Relaxed structures: amorphous Ni79Ti14B7

A learned potential made each cell by melting and quenching, and DFT then relaxed it at 0 K.

A cell of the glass, with its volume free (B6Ni77Ti14), relaxed in r2SCAN:
97
Lattice="10.2149 0 0 0 10.2149 0 0 0 10.2149" pbc="T T T"
Ni 2.268 9.879 0.046
Ni 9.782 9.934 0.145
Ni 4.271 0.936 0.26
Ni 2.133 5.899 0.536
Ni 7.464 9.67 0.631
B 4.907 4.532 0.731
Ni 4.792 8.838 0.805
B 8.286 6.117 0.95
Ni 2.27 2.034 1.025
Ni 9.871 2.134 1.092
Ni 6.702 7.33 1.2
Ni 4.534 6.354 1.331
Ni 6.709 4.791 1.374
Ni 9.072 7.991 1.37
Ni 5.019 2.729 1.51
Ni 3.155 4.173 1.608
Ni 2.734 7.935 1.618
Ni 9.104 4.417 1.783
Ti 7.506 2.154 1.913
Ni 0.914 9.255 1.923
Ni 0.557 6.554 2.074
Ni 5.806 0.382 2.161
Ti 3.363 0.169 2.525
Ni 9.103 0.194 2.477
Ti 1.058 3.974 2.614
Ni 1.029 1.367 2.948
Ni 8.315 6.368 2.998
Ti 7.234 8.779 3.048
Ni 4.681 8.135 3.076
Ti 3.115 6.176 3.322
Ni 6.02 6.174 3.301
Ni 4.724 4.279 3.366
Ni 9.255 2.531 3.473
Ni 3.033 2.576 3.516
Ni 7.141 3.934 3.544
Ni 9.695 8.3 3.714
B 0.82 9.794 3.811
Ni 5.387 2.054 3.859
Ni 2.087 8.313 3.875
Ni 7.521 0.928 4.227
Ni 9.463 4.738 4.235
Ni 0.914 6.284 4.361
Ni 5.328 9.957 4.484
Ni 2.391 0.465 4.738
Ni 9.844 0.665 4.86
Ni 2.546 4.537 5.049
Ni 6.291 7.744 5.026
Ti 1.066 2.648 5.224
Ni 4.668 5.94 5.259
Ni 3.859 8.316 5.32
Ni 7.188 5.553 5.354
Ni 9.087 6.835 5.509
Ti 8.252 3.295 5.621
Ni 5.629 3.699 5.567
Ni 0.694 8.822 5.797
Ti 8.254 9.086 5.892
Ti 6.04 1.284 6.132
Ni 3.566 2.403 6.132
Ni 2.224 6.795 6.212
Ni 0.476 4.922 6.326
Ni 3.689 0.065 6.553
Ni 8.517 1.091 6.737
Ni 5.736 9.105 6.804
Ni 1.14 0.908 6.861
Ni 3.718 4.688 7.134
Ni 7.369 7.265 7.271
Ni 6.064 5.184 7.426
Ti 4.325 7.182 7.38
B 5.143 3.337 7.479
Ni 8.556 5.152 7.495
Ni 9.712 2.953 7.597
Ni 1.787 3.342 7.647
Ti 10.205 7.158 7.616
Ni 7.184 2.848 7.73
Ni 2.042 8.817 7.832
Ni 9.824 9.585 7.943
Ni 5.153 1.507 8.257
B 0.191 4.705 8.341
Ni 7.285 9.929 8.321
Ni 2.864 1.182 8.422
Ni 1.93 5.729 8.42
Ni 4.246 9.511 8.687
Ni 8.655 1.408 9.141
Ni 6 7.964 9.109
Ti 0.782 1.489 9.271
Ni 4.5 5.658 9.306
Ni 8.541 7.98 9.293
Ti 3.428 3.346 9.394
Ni 5.906 3.755 9.446
Ni 7.252 5.914 9.419
Ni 3.233 7.609 9.558
Ti 8.499 3.777 9.714
B 5.833 9.984 9.729
Ni 9.875 5.93 9.95
Ni 0.883 7.97 9.885
Ni 6.573 1.595 10.122
Ni 0.943 3.881 10.108

A cell of the glass, with its volume free (B8Ni80Ti14), relaxed in r2SCAN:
102
Lattice="10.3438 0 0 0 10.3438 0 0 0 10.3438" pbc="T T T"
B 4.896 8.709 0.033
Ni 9.841 7.48 0.063
Ni 4.797 6.195 0.158
Ti 2.351 5.558 0.273
Ti 7.978 5.889 0.289
Ni 3.842 3.33 0.552
Ni 2.19 1.252 0.808
Ni 10.148 1.711 0.922
Ti 5.862 1.911 0.947
Ni 8.083 3.165 0.986
Ni 4.149 10.217 1.188
Ni 10.276 4.582 1.26
Ni 1.483 7.505 1.336
Ni 6.031 4.307 1.614
Ni 7.87 0.613 1.738
Ni 6.084 9.102 1.683
Ti 10.143 9.547 1.88
Ni 8.15 8.179 1.99
Ti 3.909 7.572 2.088
Ni 3.869 5.065 2.229
Ni 6.253 6.748 2.15
Ni 2.187 9.572 2.211
Ti 2.014 3.225 2.375
Ni 9.89 6.731 2.356
Ni 8.09 5.021 2.523
Ni 1.638 5.612 2.828
Ni 5.762 0.663 3.001
Ni 3.285 1.15 3.004
Ni 9.626 2.899 2.967
Ni 4.806 2.917 3.053
Ni 0.876 1.072 3.175
B 10.044 4.884 3.207
Ti 7.318 2.532 3.501
Ni 4.279 9.228 3.708
Ni 8.918 0.53 3.849
Ni 1.654 7.883 3.77
Ti 5.754 5.171 3.883
Ni 9.556 8.471 4.029
Ni 7.868 6.796 4.141
Ti 7.054 9.147 4.114
Ni 3.427 6.374 4.22
Ni 3.318 4.042 4.523
Ni 0.869 4.035 4.575
Ni 0.034 6.303 4.616
Ni 8.68 4.446 4.696
Ni 5.48 7.373 4.742
Ni 2.248 9.991 4.696
B 0.24 10.054 4.706
Ti 4.657 1.277 5.028
Ni 2.159 1.991 5.073
Ni 5.982 3.372 5.308
Ti 9.92 2.093 5.402
Ni 7.152 0.954 5.646
Ni 3.297 8.132 5.895
Ni 5.273 9.488 5.939
Ni 6.942 5.594 5.984
Ni 0.747 8.34 5.963
Ni 8.947 9.67 6.023
Ni 1.887 6.139 6.108
Ni 4.416 5.42 6.306
Ni 9.074 7.142 6.343
Ni 8.039 3.143 6.497
Ni 0.804 0.305 6.558
Ni 2.027 3.806 6.556
Ni 6.93 7.972 6.637
Ni 4.142 2.913 6.698
Ti 9.948 4.959 6.723
B 4.97 7.378 6.709
Ni 3.163 0.624 6.869
B 1.661 1.975 7.122
Ni 5.496 0.862 7.461
Ni 6.12 3.941 7.542
Ni 9.106 1.271 7.568
B 7.165 1.843 7.949
Ni 2.241 9.053 7.909
Ni 7.436 9.941 7.942
Ni 3.365 6.81 8.042
Ni 0.211 3.117 8.083
Ni 7.989 5.58 8.052
Ni 5.785 6.365 8.225
Ti 0.77 7.258 8.339
Ni 4.921 8.74 8.261
Ni 9.957 9.424 8.305
Ni 1.801 5.066 8.373
Ni 8.377 7.746 8.52
Ni 2.879 2.564 8.65
Ni 4.126 4.602 8.748
Ni 8.229 3.429 8.823
Ni 1.059 1.008 8.899
Ni 5.304 2.388 9.1
Ti 3.568 0.323 9.299
Ni 10.003 5.213 9.339
Ni 6.314 4.478 9.746
Ni 8.092 1.309 9.758
Ni 6.042 10.301 9.834
B 9.861 0.249 9.933
Ni 3.116 8.07 10.015
B 9.717 3.262 10.066
Ni 6.608 7.815 10.074
Ni 1.376 3.339 10.202
Ni 1.187 9.406 10.213
Ni 8.368 9.37 10.276

A cell of the glass, with its volume free (B6Ni78Ti14), relaxed in r2SCAN:
98
Lattice="10.2542 0 0 0 10.2542 0 0 0 10.2542" pbc="T T T"
Ti 0.683 3.451 0.235
Ni 2.459 6.877 0.212
Ni 5.981 3.271 0.583
Ni 8.483 3.588 0.71
Ni 8.327 5.959 0.656
B 6.233 5.3 0.78
Ni 3.799 0.3 0.926
Ni 2.588 4.554 0.933
Ti 6.394 9.471 0.936
Ni 7.501 1.49 1.078
Ni 4.407 8.189 1.091
Ni 0.509 5.768 1.221
Ni 8.964 9.993 1.228
Ni 0.635 8.211 1.265
Ni 4.43 5.96 1.383
Ni 1.231 0.252 1.644
Ni 2.584 2.21 1.844
Ni 6.471 6.937 2.005
Ni 9.927 2.16 2.17
Ni 5.379 1.647 2.343
Ti 8.715 7.861 2.34
Ti 4.346 3.924 2.484
Ni 6.906 4.464 2.48
Ni 2.677 8.774 2.486
Ni 2.31 6.35 2.625
Ti 9.42 4.705 2.709
B 3.099 0.577 2.834
Ni 1.541 3.883 3.031
Ni 4.945 9.603 3.014
Ni 7.393 10.113 3.165
Ni 9.862 10.191 3.333
Ti 7.745 2.21 3.418
B 7.451 6.082 3.548
Ni 4.37 7.366 3.507
Ni 0.635 7.971 3.613
B 1.555 9.82 3.689
Ni 1.331 1.523 3.986
Ni 6.726 8.017 4.035
Ni 3.513 2.406 4.159
Ni 5.705 5.635 4.282
Ni 9.127 6.509 4.37
Ni 5.736 3.232 4.461
Ni 9.923 3.171 4.479
Ni 3.322 5.08 4.475
Ni 0.978 5.6 4.51
Ni 3.275 0.005 4.726
Ni 5.748 0.876 4.7
Ni 7.824 4.426 4.772
Ni 8.929 8.775 4.915
Ti 2.521 7.75 5.019
Ni 9.026 1.003 5.202
Ni 5.17 8.966 5.466
Ni 0.885 9.727 5.594
Ti 1.681 3.603 5.788
Ni 4.423 6.776 5.977
Ti 7.299 6.854 5.998
Ni 0.279 7.362 6.009
Ni 7.396 9.806 6.198
Ni 2.195 1.424 6.339
Ni 4.429 2.009 6.33
Ni 9.653 5.198 6.346
Ti 4.724 4.4 6.404
Ti 7.002 1.987 6.502
Ni 9.165 2.987 6.653
Ni 2.204 5.803 6.708
Ni 3.289 9.248 7.025
Ni 7.306 4.407 7.076
B 5.017 8.193 7.321
Ni 5.527 0.171 7.406
Ti 9.308 8.717 7.538
Ni 9.293 0.871 7.63
B 0.231 6.213 7.781
Ni 5.85 6.181 7.777
Ni 1.289 0.103 7.917
Ni 2.983 3.329 7.969
Ni 1.484 7.871 7.954
Ni 0.72 2.552 8.084
Ni 6.837 8.393 8.072
Ni 8.288 6.482 8.233
Ni 5.445 3.021 8.328
Ni 3.585 0.999 8.448
Ni 3.675 7.077 8.355
Ni 9.452 4.464 8.719
Ni 7.775 2.521 8.819
Ni 1.595 5.184 8.937
Ni 7.687 0.107 9.115
Ni 4.774 9.136 9.199
Ni 6.983 4.741 9.326
Ti 4.274 4.994 9.404
Ni 10.243 6.971 9.574
Ni 10.22 9.518 9.613
Ni 5.646 1.103 9.785
Ti 2.413 9.144 9.813
Ni 1.802 1.374 9.905
Ni 6.044 7.023 9.928
Ni 9.605 1.551 10.001
Ni 8.242 8.188 10.058
Ni 3.806 2.662 10.191

A cell of the glass, with its volume free (B8Ni80Ti14), relaxed in r2SCAN:
102
Lattice="10.3793 0 0 0 10.3793 0 0 0 10.3793" pbc="T T T"
B 5.055 4.5 0.004
Ni 1.107 9.306 0.212
Ni 5.565 2.478 0.272
Ni 10.049 4.078 0.333
Ni 8.79 6.272 0.322
Ni 7.212 8.281 0.3
Ni 5.843 10.367 0.251
Ni 3.34 1.23 0.518
Ti 7.645 3.816 0.457
Ni 6.471 6.031 0.61
Ti 0.165 1.368 0.821
Ni 1.752 4.99 0.783
Ni 3.561 3.534 0.95
Ni 4.07 5.938 1.047
Ni 8.95 9.802 0.98
Ni 7.597 1.418 1.087
Ni 4.977 8.219 1.246
Ni 2.051 7.151 1.449
Ni 10.136 7.848 1.642
B 4.388 10.137 1.584
Ni 5.604 4.179 2.007
Ni 2.727 9.246 2.012
Ni 1.502 3.075 2.179
Ti 10.275 5.484 2.218
Ni 5.213 1.413 2.29
Ni 7.839 7.501 2.394
Ni 9.462 3.109 2.572
Ni 7.795 5.063 2.598
Ti 6.765 9.775 2.643
Ni 0.643 9.966 2.593
Ni 2.719 1.098 2.804
Ni 5.683 6.412 2.79
Ni 9.039 0.732 2.967
Ni 2.681 5.227 2.961
B 9.173 8.961 3.055
Ni 3.868 3.157 3.219
Ni 3.657 7.396 3.184
B 0.6 1.564 3.286
Ti 7.231 2.466 3.282
Ni 4.414 9.824 3.65
Ti 1.243 7.629 3.7
Ni 9.424 6.975 4.139
Ni 0.711 4.276 4.152
Ni 5.958 4.055 4.462
Ni 7.018 6.247 4.595
Ni 1.933 2.322 4.657
Ni 5.399 8.016 4.704
Ni 7.743 8.57 4.661
Ti 8.742 4.487 4.752
Ni 9.936 9.748 4.762
Ni 7.723 0.575 4.89
Ti 4.876 1.554 4.877
Ni 9.806 2.045 4.937
Ti 2.043 10.327 4.857
Ni 4.59 5.889 5.021
Ni 2.316 5.931 5.239
B 6.127 9.778 5.158
Ni 3.064 8.2 5.281
Ni 3.722 3.686 5.384
Ni 7.443 2.704 5.864
Ni 0.103 5.73 5.953
Ni 0.764 8.036 6.088
Ni 4.356 9.882 6.208
Ni 1.6 3.957 6.399
Ni 8.376 6.741 6.367
Ni 0.725 0.165 6.772
Ni 6.483 0.495 6.837
Ni 2.987 1.707 6.805
Ti 6.513 5.221 6.783
Ni 6.474 8.426 6.825
Ni 9.448 3.698 6.889
Ni 5.349 2.691 6.975
Ti 8.998 9.073 6.986
Ti 4.24 7.319 7.149
Ni 8.795 1.229 7.179
Ni 4.045 4.826 7.268
Ni 1.977 6.329 7.591
Ni 0.717 2.229 7.741
B 7.752 3.18 7.831
Ni 10.006 6.831 7.95
B 2.321 3.439 8.114
Ti 1.62 8.73 8.254
Ti 4.636 0.434 8.429
Ni 0.631 4.595 8.603
Ni 7.49 7.106 8.611
Ni 8.493 4.899 8.707
Ni 6.14 3.947 8.814
Ni 7.518 9.715 8.787
Ni 2.092 0.688 8.914
Ni 6.932 1.677 8.902
Ni 3.933 2.699 8.944
Ni 10.084 0.144 8.958
Ni 5.248 6.088 9.006
Ni 5.413 8.467 9.068
Ni 9.253 2.516 9.187
Ni 3.083 4.942 9.328
Ni 3.186 7.289 9.529
Ni 9.427 8.328 9.567
B 8.472 0.769 9.832
Ni 0.778 6.723 9.929
Ni 1.644 2.86 9.996
Ni 3.5 9.46 10.093

A cell of the glass, with its volume free (B6Ni78Ti14), relaxed in r2SCAN:
98
Lattice="10.2466 0 0 0 10.2466 0 0 0 10.2466" pbc="T T T"
Ni 5.666 5.483 0.091
Ni 4.432 0.108 0.165
Ni 3.744 4.269 0.248
Ni 0.639 9.872 0.44
Ni 9.481 6.516 0.591
Ni 7.955 2.667 0.789
Ni 1.736 3.517 0.886
Ni 9.813 4.276 1.017
Ni 2.914 8.296 0.955
Ni 6.488 9.114 1.138
Ni 0.085 1.865 1.167
Ni 3.827 2.092 1.258
Ni 1.57 5.953 1.512
B 4.779 8.082 1.536
Ni 7.648 5.146 1.553
Ti 8.627 0.175 1.667
Ni 3.931 6.181 1.692
Ni 2.321 0.214 1.751
Ni 6.196 1.25 1.833
Ti 5.631 3.788 1.893
Ti 0.311 8.112 2.143
Ni 6.129 6.733 2.204
Ni 8.157 7.787 2.256
Ni 4.388 9.851 2.535
Ni 3.213 4.105 2.716
Ni 9.461 5.807 2.84
Ni 1.956 2.086 2.912
B 10.144 2.152 3.025
Ni 8.68 3.478 3.016
Ni 0.851 4.119 3.196
Ni 0.477 0.231 3.334
Ni 2.295 8.495 3.3
B 2.92 6.193 3.415
Ni 4.408 7.629 3.527
Ni 4.477 1.873 3.588
Ti 6.464 9.585 3.557
Ni 8.347 1.253 3.794
Ni 6.567 2.849 3.841
Ni 4.958 5.266 3.822
Ni 8.857 9.185 3.945
Ni 1.06 6.5 4.052
Ti 7.406 5.165 4.332
Ni 2.792 0.253 4.389
Ni 9.062 7.099 4.749
Ni 6.441 7.254 4.666
Ni 0.162 2.412 4.883
Ni 2.756 2.73 4.994
Ni 9.665 4.686 5.019
Ni 2.682 4.995 5.002
Ni 6.327 0.976 5.346
Ti 0.913 8.834 5.286
Ni 2.873 7.361 5.428
Ni 4.836 9.077 5.389
Ni 5.038 3.44 5.607
Ni 9.533 0.31 5.683
Ti 8.03 2.675 5.86
Ni 7.318 9.101 5.866
Ni 4.134 1.171 6.091
Ti 4.917 5.852 6.144
Ni 1.612 1.194 6.392
Ni 0.396 6.234 6.445
Ni 7.712 6.538 6.598
Ni 1.214 3.716 6.676
B 3.317 3.827 6.674
Ni 2.844 9.544 6.693
B 6.044 7.908 6.754
Ni 9.352 8.451 6.844
Ni 6.806 4.369 7.017
Ni 9.799 1.983 7.295
Ni 2.627 5.643 7.321
Ni 9.214 4.525 7.37
Ni 7.911 0.452 7.457
Ni 5.948 2.059 7.475
Ni 4.1 7.757 7.478
Ni 1.583 7.775 7.607
Ni 5.313 9.882 7.656
B 1.354 2.106 8.092
Ni 4.659 4.252 8.139
Ni 5.994 6.443 8.246
Ti 0.457 9.921 8.197
Ni 7.221 8.523 8.323
Ti 3.839 1.563 8.446
Ni 7.904 2.676 8.537
Ni 9.189 6.869 8.514
Ni 2.431 3.63 8.708
Ti 0.691 5.377 9.084
Ni 2.79 9.336 9.055
Ni 0.042 3.075 9.283
Ti 7.875 4.829 9.381
Ti 3.362 6.505 9.478
Ti 6.698 0.603 9.587
Ni 9.133 0.949 9.556
Ni 5.095 8.167 9.71
Ni 1.965 1.422 9.872
Ni 5.761 2.908 9.861
Ni 1.007 7.695 9.861
Ni 8.865 8.839 10.094
Ni 7.297 7.111 10.245

A cell of the glass, with its volume free (B8Ni80Ti14), relaxed in r2SCAN:
102
Lattice="10.3541 0 0 0 10.3541 0 0 0 10.3541" pbc="T T T"
Ni 2.99 3.14 0.125
Ni 0.218 7.687 0.203
Ni 0.879 2.17 0.383
Ni 5.177 2.503 0.4
Ni 2.297 6.64 0.352
Ti 8.316 6.547 0.461
Ni 4.418 7.575 0.497
Ni 0.667 10.154 0.603
Ni 4.424 5.085 0.714
Ni 6.569 8.389 0.652
Ni 8.722 9.179 0.667
Ni 6.825 4.285 0.885
Ti 5.053 10.318 0.94
Ti 9.329 3.56 0.989
Ni 2.806 9.081 1.25
Ni 7.416 1.979 1.477
Ni 2.994 1.318 1.585
Ti 2.029 4.603 1.56
Ni 10.17 5.763 1.596
Ni 6.016 6.332 1.988
Ni 9.468 0.702 2.231
Ni 10.148 8.659 2.359
Ni 7.086 10.057 2.419
Ni 5.307 1.781 2.582
Ni 3.667 6.394 2.556
Ni 1.462 7.091 2.645
Ni 7.757 7.751 2.601
Ni 1.237 2.585 2.714
Ni 5.13 8.551 2.745
Ni 5.096 4.191 2.807
Ni 8.013 5.067 2.838
Ti 1.502 10.224 2.96
B 3.476 2.55 3.064
Ni 9.2 2.839 3.277
B 7.881 1.263 3.374
Ni 3.841 0.263 3.587
Ni 0.508 4.786 3.615
Ni 9.567 6.773 3.611
Ni 6.967 2.967 3.877
Ni 2.961 4.305 3.882
Ni 3.033 8.325 3.904
Ti 8.839 9.479 4.269
Ni 0.17 1.03 4.455
Ti 4.975 6.617 4.55
Ni 6.243 0.674 4.576
B 0.317 3.003 4.569
Ni 6.707 8.683 4.584
Ni 0.644 8.391 4.66
Ni 2.331 2.095 4.774
Ni 4.693 2.668 4.8
Ni 7.614 6.528 4.842
Ni 2.11 6.303 4.886
Ni 8.881 4.348 5.135
Ni 6.147 4.707 5.145
Ni 8.384 1.445 5.399
B 3.719 0.828 5.493
Ni 4.66 9.39 5.452
Ni 2.157 9.974 5.526
B 6.594 2.277 5.791
Ni 1.286 4.159 5.809
Ti 10.17 6.319 5.808
Ti 3.581 4.343 6.341
Ni 3.542 7.499 6.276
Ni 10.17 10.128 6.413
Ni 0.016 2.296 6.537
Ni 8.636 8.166 6.464
Ni 6.131 7.724 6.646
Ni 5.063 1.296 6.756
Ni 8.046 3.168 7.049
Ni 1.164 8.147 7.04
Ti 6.862 10.031 7.003
Ni 2.497 1.476 7.083
Ni 5.747 3.515 7.055
Ti 7.443 5.717 7.166
Ni 9.91 4.575 7.405
Ni 1.73 5.856 7.413
Ni 4.93 5.891 7.463
B 1.584 10.059 7.488
Ni 3.568 9.665 7.599
Ni 8.684 0.994 7.846
Ni 9.704 6.761 8.299
Ni 4.03 2.709 8.432
Ti 1.603 3.321 8.423
Ni 3.35 7.356 8.612
Ni 0.602 0.938 8.66
Ni 7.633 7.896 8.692
Ti 9.62 9.207 8.701
Ni 5.424 8.6 8.844
B 1.291 7.066 8.941
Ni 5.06 0.628 9.007
Ni 9.61 2.921 8.993
Ni 3.229 5.01 9.05
Ti 6.985 2.319 9.197
Ni 5.589 4.3 9.17
Ni 8.152 4.742 9.205
Ni 1.769 9.019 9.243
Ni 7.207 10.19 9.51
Ni 2.81 0.798 9.628
B 3.709 9.227 9.619
Ni 0.484 5.178 9.685
Ni 6.15 6.378 9.741
Ni 9.065 1.073 10.258
